Relaxed surfaces of NiCu3Te8 (R-3)

Miller indices refer to the conventional cell with roughly a = 9.3 Å, c = 11.3 Å. A slab's termination, or an adsorbate's site, needn't be the most stable one. Unless it was free, the lattice is the bulk crystal's, which may come from another functional.

A (10-11) slab (6 Cu, 2 Ni and 16 Te atoms, net moment 0.9 μB), relaxed in r2SCAN with the first 12 atoms held:
24
Lattice="6.5932 0 0 -0.0581 6.5929 0 0 0 25.839" pbc="T T F"
Te 5.824 5.752 10.346
Te 4.105 2.466 10.437
Cu 0 3.268 11.231
Cu 3.268 6.564 11.231
Te 2.488 4.069 12.026
Te 0.769 0.784 12.116
Te 4.182 0.748 13.723
Te 5.758 4.175 13.773
Ni 0 0 14.528
Cu 3.268 3.296 14.528
Te 0.777 2.418 15.282
Te 2.353 5.845 15.332
Te 5.755 4.315 7.047
Te 4.324 0.827 7.106
Cu 3.484 3.278 8.044
Ni 6.51 6.587 8.054
Te 0.857 2.428 8.331
Te 2.396 5.837 8.516
Te 5.728 5.912 17.145
Te 4.083 2.608 17.264
Cu 3.105 0.111 17.684
Cu 0.102 3.359 17.661
Te 0.781 0.953 18.721
Te 2.391 4.293 18.682

A (10-11) slab (6 Cu, 2 Ni and 16 Te atoms, net moment 0.9 μB), relaxed in r2SCAN with the first 12 atoms held:
24
Lattice="6.5932 0 0 -0.0581 6.5929 0 0 0 25.839" pbc="T T F"
Te 5.756 4.316 5.797
Te 4.325 0.827 5.856
Cu 3.484 3.279 6.794
Ni 6.511 6.588 6.805
Te 0.857 2.429 7.082
Te 2.396 5.838 7.266
Te 5.824 5.752 9.096
Te 4.105 2.466 9.187
Cu 0 3.268 9.981
Cu 3.268 6.564 9.981
Te 2.488 4.069 10.776
Te 0.769 0.784 10.866
Te 4.181 0.774 12.463
Te 5.746 4.193 12.496
Ni 6.566 0.012 13.287
Cu 3.289 3.288 13.325
Te 0.77 2.437 13.972
Te 2.337 5.832 13.973
Te 5.711 5.918 15.843
Te 4.063 2.61 15.963
Cu 3.075 0.095 16.344
Cu 0.09 3.361 16.349
Te 0.775 0.953 17.411
Te 2.368 4.298 17.378

A (10-11) slab with H added as an adsorbate (6 Cu, 1 H, 2 Ni and 16 Te atoms, net moment 0.8 μB), relaxed in r2SCAN with the first 12 atoms held:
25
Lattice="6.5932 0 0 -0.0581 6.5929 0 0 0 25.839" pbc="T T F"
Te 0.782 0.953 5.868
Te 2.391 4.293 5.907
Cu 3.105 0.111 6.905
Cu 0.102 3.359 6.928
Te 4.083 2.607 7.325
Te 5.728 5.912 7.444
Te 0.777 2.418 9.307
Te 2.353 5.845 9.257
Ni 0 0 10.062
Cu 3.268 3.296 10.062
Te 5.758 4.175 10.816
Te 4.182 0.748 10.866
Te 0.796 0.775 12.483
Te 2.477 4.079 12.556
Cu 0.022 3.273 13.371
Cu 3.272 6.534 13.4
Te 4.137 2.434 14.052
Te 5.821 5.766 14.204
Te 2.427 5.789 15.97
Te 0.873 2.418 16.098
Cu 3.518 3.197 16.455
Ni -0.032 6.567 16.551
Te 4.285 0.766 17.45
Te 5.779 4.219 17.487
H 0.437 0.257 17.91

A (10-11) slab with H added as an adsorbate (6 Cu, 1 H, 2 Ni and 16 Te atoms, net moment 0.6 μB), relaxed in r2SCAN with the first 12 atoms held:
25
Lattice="6.5932 0 0 -0.0581 6.5929 0 0 0 25.839" pbc="T T F"
Te 5.756 4.316 5.797
Te 4.325 0.827 5.856
Cu 3.484 3.279 6.794
Ni 6.511 6.588 6.805
Te 0.857 2.429 7.082
Te 2.396 5.838 7.266
Te 5.824 5.752 9.096
Te 4.105 2.466 9.187
Cu 0 3.268 9.981
Cu 3.268 6.564 9.981
Te 2.488 4.069 10.776
Te 0.769 0.784 10.866
Te 4.159 0.771 12.528
Te 5.71 4.245 12.562
Ni 6.557 0.049 13.252
Cu 3.223 3.295 13.344
Te 0.666 2.42 14.057
Te 2.266 5.843 14.054
H 6.017 6.289 14.678
Te 3.915 2.522 15.929
Cu 2.882 0.014 16.494
Cu 6.487 3.194 16.485
Te 5.422 5.69 16.698
Te 2.199 4.147 17.397
Te 0.691 0.955 17.712

A (10-11) slab with H added as an adsorbate (6 Cu, 1 H, 2 Ni and 16 Te atoms, net moment 1.2 μB), relaxed in r2SCAN with the first 12 atoms held:
25
Lattice="6.5932 0 0 -0.0581 6.5929 0 0 0 25.839" pbc="T T F"
Te 5.756 4.316 5.797
Te 4.325 0.827 5.856
Cu 3.484 3.279 6.794
Ni 6.511 6.588 6.805
Te 0.857 2.429 7.082
Te 2.396 5.838 7.266
Te 5.824 5.752 9.096
Te 4.105 2.466 9.187
Cu 0 3.268 9.981
Cu 3.268 6.564 9.981
Te 2.488 4.069 10.776
Te 0.769 0.784 10.866
Te 4.196 0.784 12.506
Te 5.769 4.173 12.584
Cu 3.276 3.312 13.22
Ni 0.018 0.011 13.325
Te 2.408 5.827 14.04
Te 0.819 2.431 14.06
H 3.842 2.88 14.886
Te 5.811 5.837 15.823
Cu 3.157 6.526 16.43
Cu 0.3 3.218 16.477
Te 4.267 2.414 16.602
Te 0.884 0.765 17.477
Te 2.432 4.271 17.649

A (10-11) slab with CO added as an adsorbate (1 C, 6 Cu, 2 Ni, 1 O and 16 Te atoms, net moment 1.8 μB), relaxed in r2SCAN with the first 12 atoms held:
26
Lattice="6.5932 0 0 -0.0581 6.5929 0 0 0 25.839" pbc="T T F"
Te 0.782 0.953 5.868
Te 2.391 4.293 5.907
Cu 3.105 0.111 6.905
Cu 0.102 3.359 6.928
Te 4.083 2.607 7.325
Te 5.728 5.912 7.444
Te 0.777 2.418 9.307
Te 2.353 5.845 9.257
Ni 0 0 10.062
Cu 3.268 3.296 10.062
Te 5.758 4.175 10.816
Te 4.182 0.748 10.866
Te 0.788 0.777 12.497
Te 2.476 4.098 12.522
Cu 0.013 3.302 13.372
Cu 3.275 6.549 13.361
Te 4.121 2.449 14.018
Te 5.82 5.811 14.266
Te 2.455 5.789 15.921
Te 0.826 2.523 15.976
Cu 3.409 3.236 16.393
Ni 0.021 0.018 16.698
Te 5.678 4.14 17.446
Te 4.113 0.859 17.459
C 0.551 0.31 18.401
O 0.839 0.482 19.489

A (10-11) slab (6 Cu, 2 Ni and 16 Te atoms, net moment 0.3 μB), relaxed in r2SCAN with the first 12 atoms held:
24
Lattice="6.5932 0 0 -0.0581 6.5929 0 0 0 25.839" pbc="T T F"
Te 0.782 0.953 5.868
Te 2.391 4.293 5.907
Cu 3.105 0.111 6.905
Cu 0.102 3.359 6.928
Te 4.083 2.607 7.325
Te 5.728 5.912 7.444
Te 0.777 2.418 9.307
Te 2.353 5.845 9.257
Ni 0 0 10.062
Cu 3.268 3.296 10.062
Te 5.758 4.175 10.816
Te 4.182 0.748 10.866
Te 0.803 0.765 12.486
Te 2.477 4.038 12.588
Cu 6.559 3.265 13.236
Cu 3.298 6.502 13.392
Te 4.151 2.415 14.092
Te 5.85 5.701 14.18
Te 2.436 5.728 16.038
Te 0.928 2.294 16.334
Cu 3.576 3.148 16.525
Ni -0.036 6.469 16.507
Te 4.377 0.714 17.447
Te 5.82 4.215 17.55
